Relaxed structures from a DFT study of the coincidence interface of NiAl(110) with Al-terminated α-Al2O3(0001)

They can include metastable forms and reference structures, such as a clean host or a free molecule. Learned potentials proposed many of the starting structures, and made any amorphous part.

A slab (Al75Ni35O60), relaxed in r2SCAN with the first 170 atoms held:
170
Lattice="0 8.0993 0 -11.4542 -4.0497 0 0 0 28.9597" pbc="T T F"
Al -7.938 -0.738 6.107
Ni -9.349 -2.762 6.311
Al -10.794 -0.745 6.09
Al -5.088 -0.733 6.097
Al -2.224 -0.737 6.069
Al -10.802 3.327 6.105
Al -7.938 3.32 6.12
Al -5.1 3.312 6.087
Al -2.233 3.316 6.068
Ni -3.69 5.337 6.243
Ni -0.758 5.337 6.231
Ni -9.366 1.29 6.278
Ni -6.523 1.288 6.276
Ni -3.655 1.288 6.258
Ni -0.8 1.293 6.276
Ni -6.518 5.344 6.312
Al -2.227 5.332 8.092
Al -10.824 -2.758 8.189
Al -7.923 -2.75 8.248
Ni -9.359 -0.736 8.228
Ni -6.501 -0.739 8.245
Ni -3.642 -0.743 8.233
Al -10.798 1.297 8.175
Al -7.955 1.301 8.199
Al -5.069 1.287 8.164
Al -2.231 1.286 8.175
Ni -9.366 3.328 8.237
Ni -3.681 3.308 8.215
Ni -0.805 3.305 8.166
Al -5.086 5.341 8.204
Ni -0.816 7.361 8.208
Ni -6.49 3.324 8.258
Ni -6.495 1.291 10.099
Ni -3.612 5.325 10.087
Ni -0.843 5.324 10.066
Ni -9.416 -2.703 10.228
Al -10.867 -0.703 10.168
Ni -3.613 1.289 10.163
Ni -0.853 1.3 10.206
Al -10.866 3.347 10.199
Al -2.24 3.346 10.203
Al -2.206 -0.78 10.321
Al -7.903 -0.691 10.277
Al -5.046 -0.667 10.288
Ni -9.383 1.328 10.271
Al -7.913 3.379 10.258
Ni -6.423 5.373 10.303
Al -5.089 3.258 10.382
Al -11.144 1.402 12.146
Al -10.868 -2.682 12.194
Al -8.034 -2.614 12.208
Ni -9.541 -0.642 12.167
Al -7.655 1.474 12.165
Ni -0.891 3.323 12.249
Ni -9.471 3.355 12.161
Al -4.707 5.371 12.183
Al -2.32 1.35 12.282
Ni -5.07 1.35 12.262
Ni -3.507 3.362 12.329
Ni -2.191 5.389 12.271
Ni -3.597 -0.621 12.352
Ni -0.808 7.584 12.43
Ni -6.186 -0.902 12.467
Ni -6.505 3.708 12.534
Ni -9.474 1.303 13.699
Al -7.869 -0.418 13.888
Al -10.886 -0.67 14.125
Al -4.97 2.805 14.136
Al -8.292 3.342 14.201
Al -2.242 6.752 14.201
Al -6.265 5.308 14.416
Al -4.679 -0.041 14.473
Al -2.255 3.956 14.49
Al -11.375 -4.01 14.641
O -5.347 -1.457 15.518
O -3.011 -0.121 15.481
O -5.26 1.472 15.459
O -3.088 2.705 15.53
O -9.745 4.012 15.468
O -0.621 3.974 15.48
O -5.2 4.056 15.505
O -2.88 5.475 15.502
O -0.815 6.788 15.543
O -7.568 -2.536 15.609
O -0.664 1.381 15.589
O -9.964 -1.333 15.651
O -7.541 -0.024 15.66
O -9.888 1.427 15.689
O -7.688 2.689 15.721
Al -2.282 1.316 16.341
Al -0.051 5.433 16.425
Al -9.097 -2.74 16.461
Al -9.132 0.034 16.463
Al -6.743 1.423 16.451
Al -4.423 5.382 16.462
Al -6.738 -1.36 16.809
Al -0.026 2.606 16.8
Al -4.475 2.739 16.812
Al -9.137 2.758 16.82
Al -2.237 6.789 16.851
O -8.426 -1.307 17.707
O -10.612 0.055 17.715
O -6.098 0.116 17.735
O -1.547 0.106 17.75
O -3.664 1.35 17.709
O -3.803 4.16 17.747
O -1.355 5.394 17.745
O -3.803 6.65 17.75
O -10.52 -2.701 17.775
O -8.329 1.27 17.758
O -10.71 2.61 17.771
O -6.09 2.595 17.761
O -1.539 2.61 17.751
O -8.421 4.186 17.779
O -5.927 5.407 17.756
Al -4.51 0.004 18.623
Al -2.226 4.04 18.635
Al -11.418 4.052 18.647
Al -6.809 4.056 18.615
Al -9.123 -0.01 18.906
Al -2.24 1.371 19.038
Al -9.144 -2.728 19.13
Al -11.412 1.398 19.091
Al -6.802 1.355 19.086
Al -4.539 5.418 19.08
O -3.097 0.012 19.947
O -7.557 2.783 19.937
O -2.957 2.8 19.946
O -5.391 4.051 19.949
O -0.783 4.054 19.949
O -7.526 5.336 19.932
O -9.822 -1.268 20.013
O -5.256 -1.245 19.958
O -7.671 0.02 20.03
O -9.849 1.258 20.038
O -5.233 1.272 19.962
O -0.663 1.275 19.969
O -9.99 4.017 19.964
O -2.946 5.322 19.959
O -0.682 6.853 19.967
Al -11.391 -1.363 21.021
Al -6.83 -1.367 21.018
Al -9.109 2.713 21.022
Al -4.529 2.709 20.972
Al -2.239 6.762 20.978
Al -4.533 0.013 21.218
Al -11.381 4.071 21.249
Al -6.835 4.072 21.214
Al -2.23 4.061 21.214
Al -9.101 -0.014 21.397
O -10.71 -2.656 22.146
O -3.685 -1.26 22.139
O -3.88 1.396 22.143
O -5.98 2.791 22.126
O -1.398 2.785 22.142
O -3.743 3.939 22.143
O -8.347 3.974 22.116
O -6.151 5.434 22.142
O -1.594 5.444 22.144
O -8.268 -1.327 22.19
O -10.644 -0.108 22.225
O -6.039 -0.107 22.166
O -1.456 -0.107 22.157
O -8.446 1.406 22.219
O -10.563 2.781 22.174
Al -11.407 1.367 22.438
Al -6.786 1.365 22.435
Al -2.228 1.356 22.385
Al -4.503 5.405 22.393
Al -9.105 -2.723 22.735

A slab (Al75Ni35O60), relaxed in r2SCAN with the first 170 atoms held:
170
Lattice="0 8.0993 0 -11.4542 -4.0497 0 0 0 28.9597" pbc="T T F"
Al -8.105 0.878 6.068
Ni -9.557 -1.152 6.238
Al -10.967 0.885 6.04
Al -2.362 0.881 6.044
Al -10.967 -3.179 6.077
Al -5.215 0.875 6.078
Al -8.095 4.924 6.081
Al -5.235 4.929 6.074
Al -2.373 4.926 6.059
Ni -3.771 -1.148 6.244
Ni -3.801 2.905 6.24
Ni -0.931 2.905 6.226
Ni -6.669 -1.143 6.26
Ni -9.533 2.906 6.259
Ni -6.653 2.897 6.272
Ni -0.95 6.953 6.251
Al -8.134 -1.158 8.142
Al -5.201 -1.149 8.14
Al -2.359 2.912 8.136
Ni -9.543 -3.178 8.201
Al -10.98 -1.153 8.162
Ni -9.576 0.884 8.165
Ni -6.661 0.865 8.158
Ni -3.737 0.882 8.2
Ni -0.967 0.882 8.218
Al -10.977 2.907 8.169
Al -8.093 2.902 8.167
Al -5.215 2.902 8.171
Ni -6.656 4.934 8.232
Ni -3.789 4.936 8.198
Ni -0.936 4.938 8.179
Al -2.358 6.953 8.178
Ni -6.668 -1.124 10.069
Al -8.206 0.853 10.127
Al -5.135 0.865 10.134
Al -11.008 -3.196 10.204
Ni -9.591 -1.2 10.206
Ni -3.755 -1.176 10.188
Al -10.972 0.843 10.223
Ni -6.646 2.839 10.185
Ni -9.53 2.915 10.167
Ni -3.748 2.922 10.151
Ni -0.964 2.903 10.152
Al -8.05 4.888 10.244
Al -5.247 4.886 10.248
Al -2.348 4.891 10.213
Ni -0.962 6.939 10.222
Al -2.363 0.909 10.387
Ni -6.683 0.802 11.838
Al -5.238 -1.251 12.079
Al -8.132 -1.222 12.106
Al -10.921 2.809 12.143
Ni -9.565 -3.247 12.167
Al -8.104 2.81 12.249
Al -5.017 2.871 12.213
Al -11.109 -1.259 12.25
Ni -2.364 2.799 12.315
Ni -0.974 4.831 12.282
Ni -3.686 4.887 12.256
Al -2.368 6.894 12.29
Ni -0.832 0.676 12.428
Ni -9.623 0.737 12.457
Ni -3.883 0.702 12.457
Ni -6.681 4.821 12.677
Ni -6.651 -0.517 13.747
Ni -6.417 1.943 13.757
Al -2.296 1.391 14.191
Al -9.011 -2.653 14.293
Al -11.328 1.272 14.267
Al -4.715 5.449 14.291
Al -2.31 4.078 14.482
Al -0.001 0.066 14.636
Al -8.95 0.139 14.715
Al -4.602 0.11 14.744
Al -6.85 3.975 14.866
O -10.554 -2.66 15.517
O -10.735 2.637 15.489
O -1.563 2.634 15.491
O -3.868 4.172 15.515
O -1.401 5.404 15.491
O -3.877 6.67 15.511
O -8.433 -1.431 15.597
O -10.683 0.118 15.566
O -1.582 0.117 15.552
O -3.676 1.39 15.606
O -8.461 4.178 15.607
O -6.132 -0.003 15.692
O -8.31 1.41 15.709
O -6.088 2.595 15.657
O -5.997 5.365 15.709
Al -11.447 -1.316 16.4
Al -2.279 6.753 16.392
Al -9.172 2.723 16.482
Al -4.526 2.739 16.479
Al -6.861 -1.359 16.561
Al -6.863 1.345 16.825
Al -9.174 -2.688 16.938
Al -2.277 1.345 16.885
Al -4.569 5.398 16.938
Al -0.003 5.396 16.892
O -2.996 -0.109 17.748
O -0.683 1.461 17.738
O -0.704 3.948 17.736
O -2.967 5.504 17.742
O -0.866 6.764 17.73
O -7.586 -2.597 17.819
O -5.432 -1.37 17.843
O -10.031 -1.324 17.764
O -7.565 -0.103 17.814
O -9.893 1.478 17.801
O -5.273 1.457 17.796
O -7.735 2.723 17.803
O -3.134 2.711 17.766
O -9.881 3.959 17.759
O -5.256 3.952 17.81
Al -0.006 0.012 18.639
Al -2.278 4.061 18.642
Al -9.156 0.03 18.655
Al -4.577 0.02 18.657
Al -6.861 4.053 18.681
Al -11.436 -1.354 19.065
Al -6.862 -1.347 19.135
Al -9.142 2.699 19.097
Al -4.574 2.686 19.094
Al -2.285 6.747 19.059
O -10.724 -2.785 19.964
O -8.446 -1.262 20.012
O -3.848 -1.263 19.994
O -10.59 0.004 19.972
O -6.004 0.008 20.011
O -1.426 0.008 19.95
O -8.437 1.265 19.997
O -3.847 1.26 19.981
O -10.734 2.793 19.978
O -6.144 2.789 20.018
O -1.562 2.788 19.967
O -8.302 4.054 20.004
O -3.712 4.056 19.975
O -6.149 5.31 20.01
O -1.558 5.314 19.951
Al -9.159 -2.692 21.011
Al -11.448 1.357 20.982
Al -6.866 1.358 21.02
Al -2.282 1.356 20.985
Al -4.573 5.404 21.006
Al -11.449 4.047 21.226
Al -2.286 4.048 21.227
Al -9.161 -0.004 21.253
Al -4.575 -0.003 21.254
Al -6.868 4.048 21.273
O -0.838 1.271 22.146
O -0.65 6.715 22.147
O -9.817 -1.384 22.178
O -5.221 -1.386 22.183
O -7.65 0.118 22.191
O -3.058 0.123 22.172
O -10.009 1.274 22.163
O -5.414 1.271 22.186
O -7.52 2.664 22.194
O -2.93 2.665 22.155
O -9.946 4.168 22.172
O -5.35 4.17 22.194
O -0.777 4.172 22.155
O -7.714 5.324 22.192
O -3.123 5.317 22.16
Al -6.876 -1.346 22.412
Al -9.177 2.702 22.397
Al -4.581 2.702 22.401
Al -0.017 2.704 22.385
Al -2.299 6.751 22.385

A slab (Al73Ni33O60), relaxed in r2SCAN with the first 166 atoms held:
166
Lattice="0 8.0993 0 -11.4542 -4.0497 0 0 0 28.9597" pbc="T T F"
Al -7.755 0.869 6.366
Ni -9.194 -1.148 6.577
Al -10.631 -3.171 6.378
Al -10.62 0.87 6.397
Al -4.919 0.867 6.379
Al -2.026 0.873 6.371
Al -7.771 4.931 6.366
Al -4.884 4.929 6.357
Al -2.044 4.922 6.383
Ni -9.202 2.903 6.53
Ni -6.328 2.91 6.512
Ni -3.466 2.887 6.543
Ni -6.35 -1.154 6.559
Ni -3.461 -1.144 6.553
Ni -0.597 2.905 6.563
Ni -0.597 6.945 6.555
Al -4.914 -1.152 8.433
Al -7.744 2.901 8.404
Al -4.903 2.885 8.416
Al -2.049 2.892 8.448
Ni -9.191 -3.166 8.498
Al -10.612 -1.151 8.488
Al -7.777 -1.153 8.486
Ni -9.153 0.875 8.515
Ni -3.471 0.856 8.499
Ni -0.608 0.873 8.514
Al -10.628 2.892 8.462
Ni -6.316 4.927 8.488
Ni -3.497 4.918 8.532
Ni -0.61 4.926 8.513
Al -2.017 6.938 8.457
Ni -6.36 0.869 8.562
Ni -3.451 -1.133 10.348
Ni -6.363 -1.214 10.414
Ni -3.551 2.802 10.399
Ni -9.133 2.874 10.351
Ni -6.274 2.909 10.361
Ni -0.62 2.91 10.416
Al -10.624 -3.217 10.504
Al -10.572 0.829 10.502
Al -7.756 4.849 10.526
Al -2.121 4.819 10.546
Ni -0.617 6.876 10.512
Ni -9.162 -1.178 10.55
Al -4.965 0.76 10.585
Al -2.001 0.899 10.581
Al -4.854 4.968 10.642
Al -7.736 0.908 10.711
Ni -9.179 -3.185 12.445
Al -10.349 2.789 12.398
Ni -0.636 4.897 12.393
Al -10.863 -1.297 12.517
Al -7.563 -1.226 12.541
Ni -4.88 -1.192 12.45
Ni -3.491 0.805 12.479
Ni -7.684 2.796 12.471
Al -4.923 2.799 12.457
Ni -2.128 2.912 12.481
Ni -6.346 4.774 12.529
Al -2.264 6.792 12.456
Ni -0.521 0.557 12.582
Ni -9.255 0.548 12.715
Al -7.082 1.391 14.233
Al -4.735 5.413 14.224
Al -2.151 1.366 14.303
Al -11.323 1.313 14.428
Al -4.536 -0.013 14.622
Al -2.203 4.015 14.637
Al -7.071 4.099 14.697
Al -11.262 -3.932 14.812
Al -9.141 -0.175 14.908
O -3.865 4.147 15.423
O -6.17 0.11 15.458
O -6.189 2.6 15.51
O -1.53 0.1 15.602
O -3.679 1.339 15.564
O -10.72 2.6 15.599
O -1.558 2.608 15.631
O -6.007 5.383 15.598
O -1.392 5.392 15.588
O -3.854 6.638 15.554
O -10.608 -2.627 15.722
O -8.367 -1.472 15.694
O -10.741 0.091 15.694
O -8.312 1.307 15.672
O -8.482 4.065 15.696
Al -4.584 2.709 16.382
Al -6.828 -1.334 16.484
Al -9.147 2.693 16.546
Al -2.27 6.759 16.453
Al -11.449 -1.358 16.578
Al -9.135 -2.719 16.813
Al -6.866 1.349 16.914
Al -2.29 1.339 16.944
Al -4.568 5.391 16.89
Al -0.004 5.382 17.02
O -5.261 1.442 17.741
O -5.276 3.933 17.732
O -7.556 -2.602 17.82
O -5.424 -1.344 17.758
O -7.537 -0.096 17.815
O -2.988 -0.12 17.775
O -9.862 1.441 17.841
O -7.722 2.671 17.837
O -3.162 2.717 17.756
O -9.863 3.932 17.831
O -0.708 3.941 17.836
O -2.977 5.485 17.76
O -0.862 6.757 17.805
O -10.02 -1.353 17.851
O -0.726 1.454 17.863
Al -11.435 -4.036 18.702
Al -9.137 -0.011 18.7
Al -4.576 0.004 18.654
Al -2.3 4.048 18.682
Al -6.865 4.056 18.656
Al -6.863 -1.379 19.102
Al -9.147 2.693 19.141
Al -4.57 2.681 19.066
Al -2.273 6.736 19.106
Al -11.425 -1.366 19.156
O -10.723 -2.8 20.043
O -8.426 -1.27 20.039
O -3.857 -1.278 19.986
O -10.586 -0.004 20.042
O -5.999 -0.009 19.982
O -1.423 -0.013 20.015
O -8.434 1.25 20.024
O -3.845 1.251 19.967
O -10.729 2.774 20.044
O -6.136 2.776 19.99
O -1.57 2.778 20.025
O -8.292 4.046 20.023
O -3.716 4.04 19.977
O -6.128 5.296 19.986
O -1.562 5.303 20.004
Al -9.148 -2.706 21.045
Al -11.445 1.345 21.048
Al -6.859 1.343 21.01
Al -2.283 1.343 21.018
Al -4.571 5.391 21.004
Al -4.575 -0.017 21.24
Al -9.154 -0.012 21.296
Al -11.446 4.033 21.297
Al -6.86 4.036 21.255
Al -2.284 4.032 21.267
O -9.801 -1.397 22.222
O -5.22 -1.397 22.17
O -7.633 0.111 22.21
O -3.069 0.106 22.178
O -9.996 1.263 22.222
O -5.412 1.255 22.166
O -0.843 1.261 22.206
O -7.501 2.652 22.188
O -2.942 2.651 22.184
O -9.931 4.155 22.226
O -5.349 4.158 22.182
O -0.778 4.154 22.21
O -7.695 5.306 22.197
O -3.13 5.309 22.175
O -0.649 6.701 22.217
Al -6.87 -1.359 22.416
Al -9.152 2.69 22.431
Al -4.594 2.688 22.406
Al -0.004 2.688 22.434
Al -2.306 6.74 22.414

A slab (Al73Ni33O60), relaxed in r2SCAN with the first 166 atoms held:
166
Lattice="0 8.0993 0 -11.4542 -4.0497 0 0 0 28.9597" pbc="T T F"
Al -7.631 0.907 6.38
Ni -9.068 -1.111 6.569
Al -10.503 -3.131 6.375
Al -10.51 0.906 6.405
Al -4.781 0.905 6.408
Al -1.917 0.914 6.39
Al -7.646 4.965 6.363
Al -4.758 4.969 6.385
Al -1.903 4.961 6.4
Ni -9.084 2.937 6.521
Ni -6.192 2.945 6.539
Ni -6.221 -1.119 6.58
Ni -3.329 -1.108 6.573
Ni -3.341 2.937 6.562
Ni -0.482 2.934 6.592
Ni -0.479 6.992 6.573
Al -7.64 2.932 8.402
Ni -9.075 -3.129 8.499
Al -10.474 -1.107 8.48
Al -7.664 -1.114 8.487
Al -4.779 -1.119 8.458
Ni -9.049 0.909 8.537
Ni -3.339 0.902 8.549
Ni -0.474 0.91 8.506
Al -10.499 2.929 8.457
Al -4.764 2.923 8.456
Al -1.933 2.93 8.478
Ni -6.212 4.958 8.485
Ni -3.333 4.955 8.543
Al -1.896 6.98 8.482
Ni -6.239 0.904 8.558
Ni -0.477 4.967 8.56
Ni -6.198 2.93 10.349
Ni -6.27 -1.162 10.406
Ni -3.315 -1.151 10.41
Ni -9.035 2.901 10.365
Ni -0.45 2.89 10.372
Al -10.485 -3.178 10.533
Ni -3.41 2.875 10.499
Al -7.648 4.891 10.523
Ni -0.468 6.963 10.475
Ni -9.061 -1.113 10.574
Al -4.839 0.792 10.572
Al -10.498 0.873 10.578
Al -1.877 0.936 10.596
Al -1.854 4.85 10.616
Al -4.79 4.99 10.55
Al -7.629 0.949 10.708
Al -10.193 2.876 12.444
Ni -9.002 -3.109 12.458
Al -10.761 -1.237 12.514
Ni -4.813 -1.13 12.469
Ni -3.406 0.876 12.471
Ni -7.56 2.838 12.486
Al -4.954 2.786 12.468
Ni -1.821 2.913 12.514
Ni -3.358 4.763 12.474
Ni -6.233 4.855 12.526
Al -2.13 6.878 12.494
Al -7.428 -1.138 12.552
Ni -0.436 0.554 12.609
Ni -9.163 0.623 12.733
Al -11.295 1.25 14.268
Al -7.064 1.392 14.255
Al -2.095 1.359 14.325
Al -4.654 5.441 14.301
Al -4.525 0.015 14.637
Al -2.299 4.021 14.665
Al -7.052 4.1 14.697
Al -11.252 4.107 14.836
Al -9.128 -0.177 14.905
O -6.157 0.107 15.479
O -6.183 2.595 15.528
O -1.386 5.393 15.484
O -10.752 0.062 15.643
O -1.525 0.088 15.605
O -3.675 1.344 15.578
O -10.708 2.545 15.588
O -1.58 2.605 15.642
O -3.881 4.137 15.568
O -6.001 5.379 15.6
O -3.854 6.645 15.563
O -10.613 -2.659 15.721
O -8.363 -1.484 15.687
O -8.301 1.292 15.68
O -8.474 4.049 15.687
Al -4.594 2.687 16.433
Al -2.26 6.739 16.442
Al -6.825 -1.347 16.489
Al -9.142 2.677 16.542
Al -11.452 -1.373 16.557
Al -9.133 -2.735 16.805
Al -11.44 1.317 16.95
Al -6.866 1.331 16.929
Al -4.571 5.358 16.932
Al -2.295 1.329 16.958
O -7.556 -2.618 17.821
O -10.02 -1.367 17.836
O -5.422 -1.364 17.772
O -7.535 -0.115 17.819
O -2.987 -0.138 17.777
O -9.86 1.418 17.827
O -5.265 1.424 17.761
O -7.723 2.655 17.844
O -3.165 2.692 17.79
O -9.859 3.914 17.823
O -5.288 3.914 17.777
O -0.706 3.935 17.806
O -2.965 5.472 17.762
O -0.857 6.731 17.775
O -0.724 1.439 17.858
Al -9.141 -0.028 18.694
Al -4.572 -0.015 18.667
Al -11.434 4.04 18.686
Al -6.876 4.04 18.675
Al -2.286 4.031 18.682
Al -11.422 -1.385 19.142
Al -6.864 -1.395 19.11
Al -9.149 2.669 19.136
Al -4.571 2.669 19.094
Al -2.27 6.716 19.099
O -10.72 -2.819 20.033
O -8.429 -1.29 20.038
O -3.853 -1.296 19.992
O -10.586 -0.024 20.032
O -5.998 -0.027 19.993
O -1.421 -0.032 20.004
O -8.434 1.231 20.024
O -3.846 1.232 19.981
O -10.731 2.754 20.031
O -6.138 2.755 20.013
O -1.564 2.763 20.02
O -8.293 4.024 20.027
O -3.713 4.029 19.989
O -6.133 5.28 20.002
O -1.559 5.286 19.999
Al -9.15 -2.725 21.042
Al -11.444 1.326 21.039
Al -6.861 1.324 21.022
Al -2.28 1.325 21.016
Al -4.57 5.374 21.015
Al -9.155 -0.032 21.29
Al -4.574 -0.035 21.252
Al -11.445 4.014 21.283
Al -6.862 4.015 21.271
Al -2.283 4.016 21.267
O -9.803 -1.416 22.217
O -5.219 -1.415 22.181
O -7.636 0.09 22.211
O -3.064 0.088 22.182
O -9.998 1.243 22.214
O -5.411 1.236 22.181
O -0.84 1.242 22.196
O -7.505 2.632 22.201
O -2.939 2.632 22.184
O -9.933 4.135 22.218
O -5.348 4.14 22.196
O -0.776 4.137 22.206
O -7.7 5.288 22.204
O -3.127 5.292 22.182
O -0.646 6.683 22.206
Al -6.871 -1.379 22.42
Al -9.159 2.671 22.433
Al -4.59 2.669 22.415
Al -0.005 2.67 22.426
Al -2.3 6.722 22.416

A slab (Al74Ni34O60), relaxed in r2SCAN with the first 168 atoms held:
168
Lattice="0 8.0993 0 -11.4542 -4.0497 0 0 0 28.9597" pbc="T T F"
Al -8.028 0.92 6.271
Ni -9.461 -1.099 6.459
Al -10.869 0.929 6.244
Al -2.287 0.93 6.239
Al -10.876 -3.123 6.262
Al -5.151 0.92 6.268
Al -8.017 4.98 6.254
Al -5.167 4.978 6.251
Al -2.27 4.972 6.256
Ni -3.707 -1.102 6.44
Ni -6.598 2.943 6.447
Ni -9.435 2.957 6.433
Ni -3.732 2.956 6.429
Ni -0.827 2.956 6.434
Ni -0.854 7.007 6.419
Ni -6.597 -1.096 6.456
Al -5.146 -1.108 8.345
Al -5.159 2.936 8.346
Al -10.879 2.953 8.321
Al -2.271 2.953 8.311
Ni -3.725 4.978 8.347
Al -2.275 6.99 8.339
Ni -9.443 -3.121 8.39
Al -10.878 -1.109 8.381
Al -8.038 -1.105 8.366
Ni -9.483 0.921 8.422
Ni -6.599 0.918 8.381
Ni -3.681 0.923 8.385
Ni -0.871 0.933 8.389
Al -8.02 2.936 8.365
Ni -6.604 4.968 8.389
Ni -0.806 4.976 8.397
Ni -6.606 -1.132 10.335
Ni -9.473 2.923 10.314
Ni -3.688 2.933 10.28
Ni -0.855 2.92 10.347
Al -2.279 4.912 10.329
Ni -0.862 6.969 10.304
Al -10.901 -3.197 10.386
Ni -9.475 -1.16 10.422
Ni -3.678 -1.157 10.359
Al -8.066 0.868 10.411
Al -5.102 0.87 10.35
Ni -6.581 2.878 10.403
Al -8.003 4.907 10.434
Al -5.162 4.908 10.366
Al -2.292 0.924 10.496
Al -10.866 0.93 10.569
Ni -9.557 -3.238 12.316
Al -5.178 -1.24 12.271
Ni -6.541 0.827 12.266
Ni -3.662 4.844 12.332
Al -7.979 -1.305 12.432
Ni -10.915 2.79 12.429
Al -8.168 2.844 12.377
Al -4.975 2.774 12.375
Ni -2.35 2.768 12.421
Ni -1.04 4.732 12.401
Al -2.157 6.856 12.397
Al -11 -1.221 12.453
Ni -3.76 0.619 12.527
Ni -0.781 0.759 12.453
Ni -6.48 4.737 12.544
Ni -9.367 0.625 12.665
Al -2.248 1.34 14.282
Al -11.305 1.381 14.274
Al -4.695 5.299 14.341
Al -6.984 1.359 14.406
Al -2.273 4.056 14.585
Al -11.252 -3.963 14.651
Al -4.561 0.015 14.728
Al -7.072 4.172 14.773
Al -9.198 -0.169 14.866
O -1.578 0.1 15.537
O -6.214 2.623 15.544
O -1.434 5.408 15.533
O -3.9 6.623 15.544
O -10.794 0.094 15.63
O -6.17 0.105 15.585
O -3.734 1.358 15.615
O -10.752 2.596 15.589
O -1.621 2.616 15.568
O -3.894 4.13 15.552
O -10.658 -2.653 15.654
O -8.393 -1.46 15.668
O -8.326 1.296 15.672
O -8.514 4.058 15.691
O -6.025 5.396 15.654
Al -2.285 6.761 16.417
Al -6.883 -1.339 16.533
Al -9.2 2.688 16.534
Al -4.618 2.713 16.458
Al -0.045 2.687 16.5
Al -9.198 -2.719 16.782
Al -2.325 1.342 16.925
Al -0.044 5.38 16.932
Al -6.914 1.339 17
Al -4.602 5.387 16.959
O -7.606 -2.601 17.822
O -10.066 -1.357 17.808
O -5.465 -1.347 17.801
O -7.589 -0.106 17.845
O -3.03 -0.122 17.759
O -9.906 1.434 17.816
O -5.307 1.448 17.791
O -0.762 1.451 17.823
O -3.199 2.704 17.785
O -9.899 3.933 17.817
O -5.325 3.933 17.784
O -0.749 3.938 17.791
O -3.007 5.49 17.774
O -0.901 6.751 17.773
O -7.768 2.676 17.85
Al -9.204 -0.018 18.691
Al -4.602 0.002 18.681
Al -0.024 0.007 18.667
Al -2.322 4.045 18.675
Al -6.921 4.062 18.684
Al -6.908 -1.376 19.131
Al -9.197 2.687 19.133
Al -4.61 2.686 19.107
Al -0.017 2.676 19.113
Al -2.309 6.729 19.089
O -10.766 -2.802 20.017
O -8.478 -1.276 20.039
O -3.89 -1.276 19.998
O -10.631 -0.014 20.018
O -6.041 -0.009 20.008
O -1.466 -0.013 19.992
O -8.48 1.248 20.025
O -3.887 1.248 19.987
O -10.776 2.769 20.023
O -6.181 2.774 20.021
O -1.607 2.776 20.009
O -8.336 4.04 20.028
O -3.755 4.046 19.991
O -6.177 5.297 20.01
O -1.599 5.299 19.993
Al -9.197 -2.709 21.039
Al -6.906 1.341 21.031
Al -2.32 1.34 21.012
Al -4.611 5.392 21.021
Al -0.033 5.39 21.029
Al -9.198 -0.018 21.287
Al -4.616 -0.017 21.264
Al -6.906 4.031 21.28
Al -2.324 4.032 21.26
Al -0.035 8.079 21.267
O -9.849 -1.401 22.213
O -5.262 -1.4 22.189
O -7.682 0.105 22.214
O -3.105 0.106 22.188
O -10.044 1.257 22.207
O -5.454 1.255 22.191
O -0.882 1.255 22.187
O -7.553 2.649 22.209
O -2.978 2.649 22.181
O -9.981 4.151 22.208
O -5.39 4.157 22.203
O -0.818 4.153 22.198
O -7.746 5.305 22.207
O -3.167 5.306 22.182
O -0.688 6.699 22.195
Al -6.915 -1.363 22.429
Al -9.208 2.686 22.426
Al -4.628 2.687 22.421
Al -0.051 2.685 22.417
Al -2.34 6.738 22.412
